Relaxed point defects in YSc3O6 (P21/m)

Each is one defect in a periodic cell, named by the atoms that it adds and removes. Nearby atoms may have rearranged, and its site needn't be the most stable one. Unless it was free, the lattice is the bulk crystal's, which may come from another functional.

One interstitial C atom (CO48Sc24Y8, charge +4), loosely relaxed in r2SCAN:
81
Lattice="-5.9269 0 -8.359 8.6502 -6.3667 0.001 -8.6502 -6.3667 -0.001" pbc="T T T"
Sc -8.754 -8.749 -8.263
Sc -8.755 -5.573 -8.262
Sc -0.124 -5.574 -8.255
Sc -8.774 -2.383 -8.255
O -7.077 -10.331 -7.987
O -7.097 -7.164 -7.956
O 1.602 -7.166 -8
O -7.077 -3.998 -7.989
O -10.857 -8.694 -7.578
O -10.857 -5.629 -7.577
O -2.15 -8.753 -7.476
O -2.15 -5.569 -7.477
Y -5.989 -11.859 -6.789
Y -5.987 -2.474 -6.786
Y -5.951 -8.741 -6.737
Y -5.951 -5.593 -6.736
O -4.152 -7.162 -6.452
O -4.097 -10.358 -6.433
O -4.095 -3.964 -6.433
O -8.563 -8.776 -6.18
O 0.324 -8.712 -6.177
O 0.323 -5.61 -6.177
O -8.561 -5.548 -6.179
O -4.179 -0.795 -6.084
Sc -11.295 -5.502 -5.666
Sc -2.642 -2.454 -5.666
Sc -2.956 -8.756 -5.593
Sc -2.957 -5.569 -5.594
O -6.383 -7.162 -4.994
O -6.376 -10.337 -4.943
Sc -8.478 -7.162 -4.908
Sc 0.047 -7.161 -4.913
O 2.58 -7.162 -4.898
Sc -8.477 -3.966 -4.921
O -6.376 -3.985 -4.943
Sc 0.173 -3.987 -4.919
C 3.987 -7.161 -4.776
O -1.928 -7.162 -4.664
O -1.919 -10.323 -4.601
O -10.527 -7.162 -4.64
O -1.919 -4.002 -4.602
O 4.418 -6.012 -4.086
O -4.232 -1.944 -4.089
O -4.01 -8.77 -3.683
O -4.01 -5.555 -3.683
Sc -6.088 -8.75 -3.477
Sc -6.086 -5.576 -3.478
O 0.448 -8.726 -3.391
O -8.195 -5.556 -3.389
O 0.448 -5.601 -3.396
O 0.455 -2.4 -3.387
Sc 2.454 -8.829 -3.301
Sc 2.452 -5.496 -3.3
Sc -3.036 -7.163 -2.796
Sc -2.93 -10.222 -2.693
Sc -2.933 -4.101 -2.694
Sc -2.867 -0.796 -2.693
O -6.174 -7.161 -2.22
O 2.444 -7.162 -2.135
O -6.163 -4.023 -2.128
O 2.487 -3.935 -2.128
O -1.834 -11.932 -1.964
O -1.832 -2.395 -1.963
O -1.777 -8.767 -1.921
O -1.78 -5.555 -1.921
Y 0.051 -10.371 -1.606
Y -8.559 -7.155 -1.622
Y 0.021 -7.154 -1.588
Y 0.054 -3.949 -1.608
O -3.734 -7.162 -0.894
O 4.889 -7.162 -0.877
O -3.756 -10.343 -0.847
O -3.756 -3.981 -0.847
O 1.147 -8.767 -0.375
O 1.147 -5.55 -0.372
Sc -5.761 -7.163 -0.269
O -7.495 -5.596 -0.343
O 1.152 -2.356 -0.343
Sc 2.816 -10.337 -0.058
Sc 2.835 -7.162 -0.063
Sc 2.815 -3.986 -0.059

One interstitial C atom (CO48Sc24Y8), loosely relaxed in r2SCAN:
81
Lattice="-5.9269 0 -8.359 8.6502 -6.3667 0.001 -8.6502 -6.3667 -0.001" pbc="T T T"
Sc -8.762 -8.746 -8.271
Sc -8.792 -5.572 -8.299
Sc -8.787 -2.394 -8.277
Sc -0.047 -5.6 -8.217
Sc -3.291 -3.986 -8.24
O -7.169 -10.366 -8.002
O -7.113 -7.175 -7.983
O 1.534 -7.134 -7.975
O -7.12 -3.992 -7.969
O -2.21 -8.705 -7.553
O -10.869 -5.567 -7.601
O -2.189 -2.395 -7.47
O -2.101 -5.529 -7.364
Y -5.976 -8.766 -6.751
Y -6.017 -5.585 -6.709
Y 2.722 -5.579 -6.669
Y -6.021 -2.379 -6.71
O -4.157 -10.327 -6.476
O -4.153 -0.814 -6.474
O -4.171 -7.136 -6.449
O -4.216 -3.995 -6.355
O -8.385 -8.771 -6.199
O 0.219 -8.735 -6.198
O -8.481 -5.586 -6.212
O 0.329 -5.575 -6.158
Sc -11.502 -5.606 -5.668
Sc -2.929 -8.733 -5.649
Sc -2.936 -2.401 -5.562
Sc -2.95 -5.595 -5.53
O -6.393 -7.145 -4.959
O -6.429 -3.998 -4.957
O -6.346 -10.324 -4.905
Sc -8.508 -7.172 -4.932
Sc 0.167 -7.155 -4.893
O 2.278 -7.193 -4.936
Sc -8.529 -3.978 -4.934
Sc 0.183 -3.986 -4.886
O -1.94 -10.345 -4.728
O -10.547 -7.214 -4.674
O -1.915 -7.168 -4.647
O -1.916 -3.991 -4.634
O 4.669 -5.725 -3.962
O -4.022 -8.75 -3.735
O -4.04 -5.594 -3.652
O -4.033 -2.412 -3.684
Sc -6.075 -8.676 -3.491
O 0.408 -8.764 -3.412
Sc 2.534 -8.778 -3.435
O -8.245 -5.58 -3.412
Sc -6.121 -5.554 -3.412
O 0.462 -2.409 -3.378
Sc 2.686 -5.597 -3.342
O 0.511 -5.528 -3.336
Sc -3.084 -10.444 -2.901
Sc -3.001 -7.212 -2.756
Sc -3.029 -4.002 -2.762
Sc -3.016 -0.822 -2.785
O 2.412 -7.245 -2.153
O -6.236 -7.139 -2.151
O -6.229 -3.984 -2.155
O 2.582 -3.711 -1.967
O -1.845 -11.939 -1.944
O -1.812 -8.768 -1.898
O -1.791 -5.58 -1.909
O -1.795 -2.389 -1.916
C 3.712 -4.649 -1.678
Y -0.046 -10.345 -1.643
Y -8.636 -7.152 -1.616
Y 0.037 -7.169 -1.615
Y -0.028 -3.961 -1.604
O -3.908 -10.338 -0.965
O -3.776 -7.194 -0.86
O -3.777 -3.969 -0.868
O 4.921 -7.147 -0.848
O 1.044 -8.787 -0.38
O -7.578 -5.56 -0.365
O 1.106 -5.539 -0.347
O 1.051 -2.378 -0.319
Sc 2.755 -10.301 -0.103
Sc -5.867 -7.189 -0.092
Sc 2.897 -6.995 -0.141

One interstitial C atom (CO48Sc24Y8, charge +1, atomic moments summing to 0.7 μB), loosely relaxed in r2SCAN:
81
Lattice="-5.9269 0 -8.359 8.6502 -6.3667 0.001 -8.6502 -6.3667 -0.001" pbc="T T T"
Sc -8.756 -8.742 -8.26
Sc -8.786 -5.574 -8.297
Sc -8.784 -2.399 -8.277
Sc -0.048 -5.61 -8.224
Sc -3.357 -3.959 -8.176
O -7.167 -10.367 -8.002
O -7.113 -7.189 -7.992
O 1.542 -7.131 -7.979
O -7.127 -3.989 -7.974
O -10.854 -5.582 -7.587
O -2.201 -8.721 -7.54
O -2.195 -2.421 -7.467
O -2.155 -5.512 -7.416
Y -5.978 -8.777 -6.754
Y -6.029 -5.585 -6.71
Y 2.714 -5.569 -6.686
Y -6.032 -2.376 -6.699
O -4.156 -10.337 -6.477
O -4.17 -7.146 -6.451
O -4.156 -0.815 -6.47
O -4.228 -3.983 -6.339
O -8.393 -8.764 -6.197
O 0.232 -8.73 -6.199
O -8.457 -5.589 -6.213
O 0.292 -5.577 -6.166
Sc -11.525 -5.61 -5.671
Sc -2.942 -8.735 -5.649
Sc -2.936 -5.597 -5.53
Sc -2.931 -2.384 -5.54
O -6.39 -7.153 -4.96
O -6.356 -10.331 -4.907
Sc -8.516 -7.164 -4.928
Sc 0.152 -7.16 -4.897
O 2.275 -7.17 -4.925
Sc -8.508 -3.976 -4.943
O -6.422 -3.992 -4.95
Sc 0.175 -3.984 -4.893
O -1.925 -10.344 -4.735
O -10.555 -7.198 -4.664
O -1.924 -7.172 -4.648
O -1.924 -3.99 -4.631
O 4.677 -5.669 -3.924
O -4.017 -8.771 -3.732
O -4.039 -5.6 -3.664
O -4.034 -2.392 -3.679
Sc -6.079 -8.659 -3.511
O 0.412 -8.763 -3.403
Sc 2.535 -8.775 -3.424
O -8.238 -5.575 -3.41
Sc -6.119 -5.55 -3.41
Sc 2.652 -5.623 -3.39
O 0.468 -2.413 -3.369
O 0.504 -5.532 -3.341
Sc -2.967 -10.407 -2.941
Sc -3.013 -7.209 -2.754
Sc -3.054 -3.996 -2.764
Sc -3.025 -0.799 -2.767
O -6.224 -7.148 -2.153
O -6.215 -3.982 -2.15
O 2.417 -7.224 -2.143
O 2.659 -3.734 -1.984
O -1.832 -11.93 -1.937
O -1.821 -8.805 -1.912
O -1.803 -5.585 -1.915
O -1.802 -2.385 -1.915
C 3.72 -4.599 -1.709
Y -0.007 -10.353 -1.624
Y 0.035 -7.166 -1.619
Y -8.629 -7.146 -1.622
Y -0.076 -3.974 -1.619
O -3.931 -10.352 -0.995
O -3.772 -7.205 -0.852
O -3.78 -3.974 -0.864
O 4.905 -7.145 -0.834
O 1.072 -8.772 -0.374
O -7.557 -5.569 -0.362
O 1.113 -5.52 -0.354
O 1.057 -2.409 -0.328
Sc 2.773 -10.324 -0.097
Sc -5.851 -7.193 -0.094
Sc 2.865 -7.064 -0.107

One interstitial C atom (CO48Sc24Y8, charge +3, atomic moments summing to 0.7 μB), loosely relaxed in r2SCAN:
81
Lattice="-5.9269 0 -8.359 8.6502 -6.3667 0.001 -8.6502 -6.3667 -0.001" pbc="T T T"
Sc -8.433 -8.837 -8.289
Sc -0.116 -5.578 -8.26
Sc -8.431 -5.487 -8.29
Sc -8.763 -2.378 -8.261
O -7.015 -10.325 -8.005
O -6.953 -7.164 -7.995
O 1.527 -7.166 -7.998
O -7.013 -4.004 -8.006
C -10.122 -7.16 -7.828
O -2.155 -8.781 -7.507
O -10.736 -8.333 -7.493
O -10.738 -5.988 -7.495
O -2.157 -5.542 -7.507
Y -5.845 -8.759 -6.68
Y -5.844 -5.576 -6.678
Y 2.62 -5.579 -6.7
Y -6.027 -2.39 -6.701
O -4.053 -10.426 -6.483
O -4.054 -3.896 -6.483
O -4.092 -7.162 -6.428
O -4.259 -0.794 -6.412
O -8.32 -8.779 -6.218
O 0.244 -8.766 -6.197
O 0.244 -5.558 -6.197
O -8.32 -5.544 -6.219
Sc -2.846 -8.776 -5.586
Sc -2.847 -5.549 -5.586
Sc -2.98 -11.951 -5.477
Sc -2.979 -2.373 -5.477
O -6.341 -10.345 -4.959
Sc -8.469 -7.16 -4.996
O -6.349 -7.161 -4.957
O -6.341 -3.977 -4.959
Sc 0.176 -7.161 -4.924
O 2.251 -7.162 -4.93
Sc -8.478 -3.993 -4.923
Sc 0.172 -3.961 -4.922
O -1.915 -10.378 -4.643
O -10.571 -7.162 -4.627
O -1.902 -7.162 -4.635
O -1.915 -3.947 -4.644
O -3.99 -8.738 -3.698
O -3.99 -5.585 -3.697
O 4.624 -5.555 -3.686
O -4.026 -2.401 -3.687
O 0.459 -8.76 -3.394
Sc 2.545 -8.761 -3.422
Sc -6.083 -8.738 -3.426
O -8.21 -5.574 -3.411
Sc -6.082 -5.589 -3.426
O 0.46 -5.565 -3.392
Sc 2.546 -5.564 -3.424
O 0.441 -2.385 -3.411
Sc -2.952 -7.162 -2.834
Sc -3.037 -10.325 -2.727
Sc 5.534 -7.162 -2.73
Sc -3.037 -3.998 -2.728
O -6.207 -7.162 -2.145
O 2.505 -7.161 -2.15
O -6.162 -4 -2.144
O 2.489 -3.959 -2.143
O -1.839 -11.926 -1.915
O -1.748 -8.736 -1.922
O -1.744 -5.589 -1.922
O -1.838 -2.399 -1.916
Y -8.823 -7.16 -1.772
Y 0.053 -10.338 -1.666
Y 0.053 -3.97 -1.667
Y 0.12 -7.161 -1.633
O -3.743 -10.255 -0.773
O -3.736 -7.161 -0.757
O 4.871 -7.162 -0.824
O -3.742 -4.071 -0.774
O 1.229 -8.789 -0.362
O -7.6 -5.576 -0.379
O 1.229 -5.53 -0.363
O 1.053 -2.378 -0.377
Sc 2.821 -10.313 -0.109
Sc -6.412 -7.161 -0.12
Sc 2.838 -7.163 -0.065
Sc 2.818 -4.01 -0.109

One interstitial N atom (NO48Sc24Y8, charge -3), loosely relaxed in r2SCAN:
81
Lattice="-5.9269 0 -8.359 8.6502 -6.3667 0.001 -8.6502 -6.3667 -0.001" pbc="T T T"
Sc -8.782 -8.757 -8.355
Sc -8.679 -5.679 -8.286
Sc -0.034 -5.468 -8.283
Sc -8.736 -2.387 -8.336
O -7.039 -10.307 -8.015
O -7.039 -7.213 -8.016
O 1.609 -7.176 -7.998
O -7.035 -3.983 -7.997
O -10.845 -5.587 -7.556
O -2.197 -5.555 -7.553
O -2.231 -2.391 -7.646
O -2.074 -8.752 -7.455
Y -5.924 -8.762 -6.791
Y -5.939 -5.573 -6.794
Y 2.708 -5.586 -6.791
Y -5.904 -2.396 -6.665
O -4.142 -10.327 -6.487
O -4.142 -7.185 -6.488
O -4.152 -4.039 -6.536
O -4.155 -0.744 -6.537
O -8.513 -8.758 -6.271
O 0.32 -8.759 -6.231
O -8.399 -5.594 -6.239
O 0.249 -5.553 -6.237
Sc -11.574 -5.579 -5.658
Sc -2.92 -5.571 -5.651
Sc -2.942 -8.756 -5.624
Sc -2.839 -2.391 -5.639
O -6.393 -10.292 -5.029
Sc -8.529 -7.171 -4.966
O -6.393 -7.218 -5.031
Sc 0.185 -7.168 -4.972
O 2.255 -7.075 -5.018
O -6.394 -4.074 -5.017
Sc -8.465 -3.978 -4.972
Sc 0.123 -3.975 -4.963
O -1.909 -10.349 -4.719
O -1.907 -7.169 -4.717
O -10.57 -7.132 -4.699
O -1.918 -4.016 -4.701
N -4.092 -2.392 -4.079
O -4.011 -8.756 -3.721
O -4.034 -5.597 -3.725
O 4.616 -5.55 -3.727
Sc -6.094 -8.756 -3.475
O -8.241 -5.622 -3.487
Sc -6.115 -5.641 -3.537
O 0.411 -5.53 -3.486
Sc 2.535 -5.512 -3.538
O 0.409 -2.389 -3.455
O 0.467 -8.759 -3.439
Sc 2.654 -8.762 -3.279
Sc -2.961 -10.376 -2.808
Sc 5.377 -7.303 -2.79
Sc -2.96 -7.138 -2.806
Sc -3.268 -3.847 -2.788
O -6.228 -7.193 -2.209
O 2.347 -6.954 -2.218
O -6.303 -4.199 -2.216
O 2.421 -3.954 -2.212
O -1.758 -8.759 -1.959
O -1.849 -2.389 -1.967
O -1.728 -11.847 -1.929
O -1.725 -5.663 -1.928
Y 0.076 -10.366 -1.668
O 3.94 -8.76 -1.71
Y -8.703 -7.154 -1.673
Y 0.07 -7.139 -1.672
Y -0.048 -3.983 -1.672
O -3.762 -10.333 -0.925
O -3.759 -7.181 -0.925
O 5.049 -6.98 -0.759
O -3.595 -4.166 -0.756
O 1.223 -8.752 -0.453
O -7.574 -5.622 -0.422
O 1.084 -5.528 -0.421
O 1.083 -2.386 -0.41
Sc 2.995 -10.267 -0.247
Sc 2.984 -7.24 -0.243
Sc -5.898 -7.147 -0.137
Sc 2.75 -3.999 -0.141

One interstitial N atom (NO48Sc24Y8, charge +1), loosely relaxed in r2SCAN:
81
Lattice="-5.9269 0 -8.359 8.6502 -6.3667 0.001 -8.6502 -6.3667 -0.001" pbc="T T T"
Sc -8.812 -5.691 -8.263
Sc -0.098 -5.549 -8.274
Sc -8.726 -2.414 -8.269
O -7.019 -10.321 -8.031
O -7.034 -7.188 -8.019
O 1.609 -7.154 -7.994
O -7.016 -3.948 -7.989
O -2.167 -8.758 -7.505
O -10.847 -5.595 -7.517
O -2.175 -5.53 -7.514
O -10.665 -8.663 -7.286
N -9.501 -7.912 -6.822
Y -5.877 -8.743 -6.747
Y -5.981 -5.555 -6.745
Y 2.681 -5.567 -6.734
Y -5.944 -2.372 -6.731
O -4.142 -7.143 -6.453
O -4.11 -3.914 -6.452
O -4.146 -10.342 -6.449
O -4.142 -0.787 -6.42
O -8.533 -8.87 -6.314
O 0.262 -8.741 -6.212
O 0.264 -5.558 -6.212
O -8.358 -5.517 -6.215
Sc -2.934 -11.93 -5.594
Sc -2.892 -8.74 -5.602
Sc -2.927 -5.532 -5.609
Sc -2.998 -2.345 -5.434
O -6.421 -10.299 -4.995
O -6.434 -7.183 -5.007
Sc 0.17 -7.167 -4.955
O -6.358 -3.961 -4.961
Sc -8.577 -7.105 -4.934
O 2.28 -7.144 -4.949
Sc -8.481 -3.957 -4.945
Sc 0.128 -4.049 -4.853
O -1.913 -10.34 -4.678
O -1.904 -7.134 -4.708
O -1.929 -3.953 -4.635
O -10.62 -7.111 -4.508
O -4.021 -8.743 -3.736
O -4.02 -5.555 -3.721
O 4.618 -5.54 -3.692
O -4.027 -2.387 -3.627
Sc -6.114 -8.737 -3.464
Sc -6.095 -5.565 -3.463
Sc 2.556 -8.75 -3.419
O 0.468 -8.735 -3.419
O -8.226 -5.562 -3.434
O 0.442 -5.555 -3.404
Sc 2.569 -5.56 -3.436
O 0.415 -2.388 -3.434
Sc -3.019 -10.337 -2.809
Sc -3.004 -7.141 -2.831
Sc 5.6 -7.129 -2.704
Sc -3.008 -4 -2.713
O -6.252 -7.144 -2.194
O 2.496 -7.134 -2.155
O -6.182 -3.994 -2.162
O 2.459 -3.961 -2.165
O -1.73 -8.738 -2.012
O -1.79 -11.918 -1.902
O -1.775 -5.583 -1.913
O -1.789 -2.392 -1.888
Y 0.075 -10.34 -1.661
Y -8.646 -7.155 -1.663
Y 0.077 -7.141 -1.653
Y 0.039 -3.95 -1.607
O -3.823 -7.205 -0.986
O -3.761 -10.309 -0.875
O 4.905 -7.155 -0.795
O -3.745 -4.02 -0.82
O 1.178 -8.741 -0.389
O -7.491 -5.586 -0.379
O 1.177 -5.531 -0.37
O 1.229 -2.359 -0.351
Sc 2.835 -10.335 -0.085
Sc -2.617 -8.759 -0.134
Sc 2.835 -7.159 -0.073
Sc -5.894 -7.118 -0.138
Sc 2.819 -3.986 -0.109

One interstitial N atom (NO48Sc24Y8, charge +3), loosely relaxed in r2SCAN:
81
Lattice="-5.9269 0 -8.359 8.6502 -6.3667 0.001 -8.6502 -6.3667 -0.001" pbc="T T T"
Sc -8.783 -5.598 -8.257
Sc -0.141 -5.512 -8.257
Sc -8.753 -2.378 -8.265
O -7.051 -10.274 -7.981
O -7.052 -7.238 -7.978
O 1.59 -7.169 -7.976
O -7.073 -4.001 -7.973
O -2.16 -8.753 -7.497
O -10.833 -5.606 -7.519
O -2.199 -5.532 -7.524
O -2.029 -2.429 -7.251
N -1.043 -3.085 -6.753
Y -5.788 -8.766 -6.718
Y -5.986 -5.589 -6.715
Y 2.666 -5.587 -6.721
Y -5.997 -2.401 -6.742
O -4.126 -10.358 -6.44
O -4.129 -7.155 -6.436
O -4.151 -3.945 -6.432
O -4.131 -0.843 -6.448
O -8.768 -8.675 -6.277
O 0.239 -8.76 -6.207
O -8.419 -5.59 -6.191
O 0.268 -5.577 -6.19
Sc -2.852 -8.754 -5.579
Sc -11.558 -5.584 -5.605
Sc -2.926 -5.558 -5.611
Sc -3.173 -2.37 -5.338
O -6.427 -10.312 -4.995
O -6.444 -7.214 -4.997
O -6.375 -3.99 -4.95
Sc 0.166 -7.191 -4.947
O 2.287 -7.172 -4.949
Sc -8.488 -3.962 -4.946
Sc -8.532 -7.048 -4.795
Sc 0.157 -4.107 -4.798
O -1.908 -10.369 -4.663
O -1.911 -7.136 -4.662
O -10.604 -7.198 -4.632
O -1.946 -3.945 -4.632
O -4.019 -8.751 -3.727
O -4.019 -5.555 -3.703
O 4.638 -5.582 -3.701
O -4.051 -2.381 -3.559
Sc -6.109 -8.757 -3.444
O 0.464 -8.758 -3.416
Sc 2.528 -8.761 -3.397
O -8.219 -5.581 -3.394
Sc -6.073 -5.564 -3.436
O 0.435 -5.568 -3.4
Sc 2.59 -5.59 -3.437
O 0.415 -2.397 -3.434
Sc -3.033 -10.365 -2.821
Sc -3.04 -7.135 -2.827
Sc 5.652 -7.127 -2.688
Sc -3.016 -4.003 -2.687
O -6.197 -7.157 -2.168
O 2.444 -3.997 -2.177
O -1.699 -8.746 -2.056
O 2.455 -7.14 -2.145
O -6.195 -4.011 -2.145
O -1.786 -11.918 -1.893
O -1.792 -5.588 -1.903
O -1.783 -2.39 -1.88
Y 0.089 -10.365 -1.652
Y 0.098 -7.143 -1.656
Y -8.643 -7.176 -1.593
Y -0.005 -3.969 -1.6
O -3.761 -10.25 -0.869
O -3.759 -7.248 -0.841
O 4.892 -7.131 -0.815
O -3.762 -3.997 -0.82
O 1.187 -8.755 -0.383
O -7.492 -5.607 -0.356
O 1.144 -5.54 -0.357
O 1.209 -2.393 -0.353
Sc -2.471 -8.724 -0.266
Sc 2.835 -10.334 -0.068
Sc 2.835 -7.177 -0.071
Sc -5.902 -7.093 -0.128
Sc 2.713 -4.049 -0.139

One interstitial N atom (NO48Sc24Y8, charge -2, atomic moments summing to 0.9 μB), loosely relaxed in r2SCAN:
81
Lattice="-5.9269 0 -8.359 8.6502 -6.3667 0.001 -8.6502 -6.3667 -0.001" pbc="T T T"
Sc -8.765 -8.757 -8.348
Sc -8.71 -5.634 -8.297
Sc -0.06 -5.512 -8.295
Sc -8.746 -2.39 -8.335
O -7.055 -10.327 -8.018
O -7.055 -7.193 -8.018
O 1.61 -7.17 -8
O -7.037 -3.985 -8.001
O -2.197 -2.39 -7.63
O -2.162 -8.757 -7.543
O -10.845 -5.608 -7.524
O -2.196 -5.539 -7.523
Y -5.954 -8.763 -6.789
Y -5.955 -5.573 -6.773
Y 2.695 -5.587 -6.775
Y -5.909 -2.395 -6.695
O -4.145 -10.338 -6.493
O -4.145 -7.176 -6.492
O -4.152 -4.015 -6.525
O -4.152 -0.765 -6.525
O -8.473 -8.757 -6.259
O 0.256 -8.757 -6.245
O -8.389 -5.585 -6.239
O 0.26 -5.562 -6.237
Sc -2.802 -2.391 -5.664
Sc -2.937 -11.954 -5.63
Sc -2.926 -8.758 -5.635
Sc -2.937 -5.56 -5.629
O -6.38 -10.318 -5.012
Sc -8.501 -7.164 -4.962
O -6.38 -7.195 -5.012
Sc 0.164 -7.169 -4.972
O 2.247 -7.115 -4.996
Sc -8.486 -3.977 -4.974
O -6.404 -4.03 -4.997
Sc 0.148 -3.981 -4.96
O -1.921 -10.35 -4.716
O -1.921 -7.166 -4.717
O -10.548 -7.131 -4.702
O -1.898 -4.017 -4.702
N -4.086 -2.392 -4.134
O -4.011 -8.757 -3.736
O -4.035 -5.587 -3.724
O 4.613 -5.561 -3.725
Sc -6.09 -8.759 -3.469
O -8.231 -5.6 -3.464
Sc -6.115 -5.6 -3.491
Sc 2.534 -5.551 -3.489
O 0.418 -5.549 -3.464
O 0.437 -2.391 -3.456
O 0.432 -8.759 -3.444
Sc 2.602 -8.758 -3.377
Sc -2.987 -10.371 -2.805
Sc -2.987 -7.145 -2.805
Sc -3.155 -3.889 -2.8
Sc -3.155 -0.891 -2.801
O -6.214 -7.179 -2.2
O 2.348 -7.04 -2.176
O -6.3 -4.108 -2.178
O 2.435 -3.969 -2.199
O -4.413 -2.389 -2.165
O -1.777 -8.758 -1.957
O -1.76 -11.899 -1.942
O -1.759 -5.615 -1.942
O -1.762 -2.39 -1.947
Y 0.048 -10.351 -1.665
Y -8.669 -7.16 -1.668
Y 0.046 -7.153 -1.668
Y -0.017 -3.975 -1.668
O -3.761 -10.341 -0.917
O -3.76 -7.174 -0.917
O 4.97 -7.035 -0.757
O -3.679 -4.113 -0.758
O 1.172 -8.754 -0.421
O -7.539 -5.591 -0.403
O 1.11 -5.551 -0.401
O 1.115 -2.388 -0.407
Sc 2.866 -10.354 -0.144
Sc -5.881 -7.162 -0.131
Sc 2.864 -7.16 -0.143
Sc 2.77 -3.987 -0.13

One interstitial N atom (NO108Sc54Y18, charge -1), relaxed in r2SCAN:
181
Lattice="-8.6502 -9.55 -0.001 2.7233 -9.55 -8.358 5.9269 -9.55 8.359" pbc="T T T"
O 1.577 -10.344 -7.998
O -2.183 -15.119 -7.508
Y 2.671 -11.942 -6.749
Y 2.674 -8.755 -6.729
O -4.162 -19.896 -6.445
O -4.15 -16.71 -6.443
O 0.249 -15.119 -6.203
O 0.25 -11.936 -6.216
Sc -2.926 -18.298 -5.595
Sc -2.918 -15.116 -5.598
Sc -2.929 -11.93 -5.598
O 2.267 -13.53 -4.956
O 2.27 -10.358 -4.961
O 2.29 -7.184 -4.958
Sc 0.152 -16.71 -4.931
Sc 0.154 -13.524 -4.937
Sc 0.152 -10.342 -4.938
O -1.928 -19.894 -4.668
O -1.92 -16.71 -4.668
O -1.918 -13.52 -4.674
O -1.924 -10.345 -4.669
O -4.002 -18.305 -3.697
O -3.984 -15.119 -3.698
O 4.633 -15.104 -3.684
O -4.012 -11.935 -3.696
O 4.637 -11.931 -3.688
O 0.426 -21.482 -3.4
O 0.442 -18.296 -3.402
Sc 2.556 -18.295 -3.418
Sc -6.055 -15.148 -3.405
O 0.447 -15.116 -3.405
Sc 2.56 -15.117 -3.42
Sc -6.086 -11.935 -3.429
O 0.445 -11.941 -3.41
Sc 2.561 -11.941 -3.433
O 0.46 -8.779 -3.397
Sc 2.575 -8.765 -3.429
O 0.574 -5.727 -3.318
Sc -3.012 -23.067 -2.755
Sc -3.004 -19.888 -2.765
Sc -3.006 -16.709 -2.759
Sc 5.642 -16.691 -2.754
Sc -3.001 -13.522 -2.768
Sc -3.012 -10.336 -2.769
O -6.188 -13.53 -2.161
O 2.469 -10.356 -2.159
O -6.189 -10.345 -2.15
O 2.438 -19.881 -2.14
O 2.462 -16.706 -2.144
O 2.463 -13.523 -2.147
O 2.558 -7.204 -2.132
O -1.781 -24.657 -1.914
O -1.783 -21.477 -1.911
O -1.773 -18.291 -1.924
O -1.769 -15.111 -1.92
O -1.779 -11.935 -1.92
O -1.78 -8.767 -1.912
O -1.762 -5.689 -1.772
Y -0.008 -4.026 -1.691
Y 0.032 -23.077 -1.62
Y 0.037 -19.885 -1.624
Y 0.04 -16.704 -1.623
Y 0.038 -13.527 -1.629
Y 0.029 -10.352 -1.634
Y 0.051 -7.187 -1.599
O -3.75 -19.865 -0.864
O 4.89 -19.879 -0.858
O -3.762 -13.526 -0.868
O -3.766 -10.348 -0.861
O -3.778 -7.183 -0.851
O -3.727 -16.693 -0.84
O 4.896 -16.698 -0.847
O 4.897 -13.514 -0.845
O 1.134 -24.667 -0.364
O 1.13 -21.484 -0.369
O 1.138 -18.292 -0.36
O 1.133 -15.115 -0.374
O -7.525 -11.95 -0.386
O 1.112 -11.922 -0.377
O 1.143 -8.762 -0.367
O 1.149 -5.573 -0.365
Sc 2.815 -23.075 -0.079
Sc 2.811 -19.882 -0.075
Sc 2.809 -16.696 -0.062
Sc -5.866 -13.524 -0.091
Sc 2.801 -13.506 -0.063
Sc -5.846 -10.344 -0.081
Sc 2.805 -10.305 -0.096
Sc -5.839 -7.163 -0.08
Sc 2.833 -7.142 -0.071
Sc -2.83 -21.463 0.076
Sc 5.826 -21.481 0.068
Sc -2.806 -18.287 0.081
Sc 5.828 -18.293 0.084
Sc -2.805 -15.102 0.085
Sc 5.827 -15.107 0.093
Sc -2.84 -11.936 0.071
Sc -2.825 -8.761 0.083
Sc -2.82 -5.581 0.075
O -1.143 -23.087 0.37
O -1.133 -19.867 0.352
O -1.136 -16.701 0.37
O 7.51 -16.708 0.369
O -1.159 -13.525 0.363
O -1.166 -10.341 0.366
O -1.14 -7.19 0.412
O -1.145 -3.975 0.355
O 3.721 -11.885 0.828
O 3.746 -21.479 0.851
O 3.747 -18.294 0.862
O -4.899 -15.097 0.862
O 3.741 -15.105 0.858
O -4.916 -11.937 0.85
O -4.91 -8.761 0.858
O 3.754 -8.73 0.863
Y -0.04 -24.671 1.633
Y -0.045 -21.474 1.622
Y -0.045 -18.291 1.633
Y -0.013 -15.11 1.638
Y -0.083 -11.937 1.616
Y -0.054 -8.754 1.639
Y -0.049 -5.57 1.622
O 1.778 -23.078 1.915
O 1.764 -19.897 1.915
O 1.77 -16.699 1.918
O 1.698 -13.5 1.865
O 1.722 -10.269 1.897
O 1.764 -7.131 1.921
O 1.761 -3.968 1.92
O -2.395 -21.442 2.11
O -2.488 -11.937 2.149
O -2.462 -18.292 2.151
O 6.193 -18.303 2.153
O -2.469 -15.115 2.157
O 6.182 -15.134 2.167
O -2.494 -8.757 2.161
Sc 2.888 -11.845 2.722
Sc 2.988 -18.291 2.77
Sc 3.069 -15.08 2.805
Sc -5.658 -11.93 2.761
Sc 2.988 -8.709 2.765
Sc 2.994 -5.549 2.766
O -0.431 -23.078 3.402
Sc -2.592 -19.893 3.418
O -0.456 -19.878 3.409
Sc -2.569 -16.707 3.43
O -0.454 -16.704 3.413
Sc -2.576 -13.529 3.432
O -0.467 -13.519 3.416
Sc 6.122 -13.495 3.39
Sc -2.581 -10.345 3.43
O -0.474 -10.344 3.412
O -0.458 -7.16 3.414
Sc 6.09 -16.713 3.462
N 3.968 -13.278 3.471
O 4.011 -16.772 3.696
O -4.646 -16.682 3.695
O -4.651 -13.515 3.696
O 3.985 -10.269 3.682
O 4.474 -14.168 4.451
O 1.908 -18.301 4.678
O 1.914 -15.104 4.669
O 1.855 -11.859 4.689
O 1.902 -8.718 4.673
O -2.269 -21.475 4.939
Sc -0.164 -18.302 4.934
Sc -0.159 -15.116 4.937
Sc -0.185 -11.925 4.941
O -2.281 -18.299 4.955
O -2.281 -15.115 4.959
Sc 2.941 -16.698 5.612
Sc 2.888 -13.462 5.567
Sc 2.92 -10.309 5.584
O -0.273 -16.707 6.21
O -0.266 -13.524 6.212
O 4.137 -11.911 6.43
O 4.148 -8.733 6.443
Y -2.688 -16.712 6.731
Y 5.964 -10.359 6.728
O 2.175 -13.526 7.496
O -1.59 -18.305 7.99
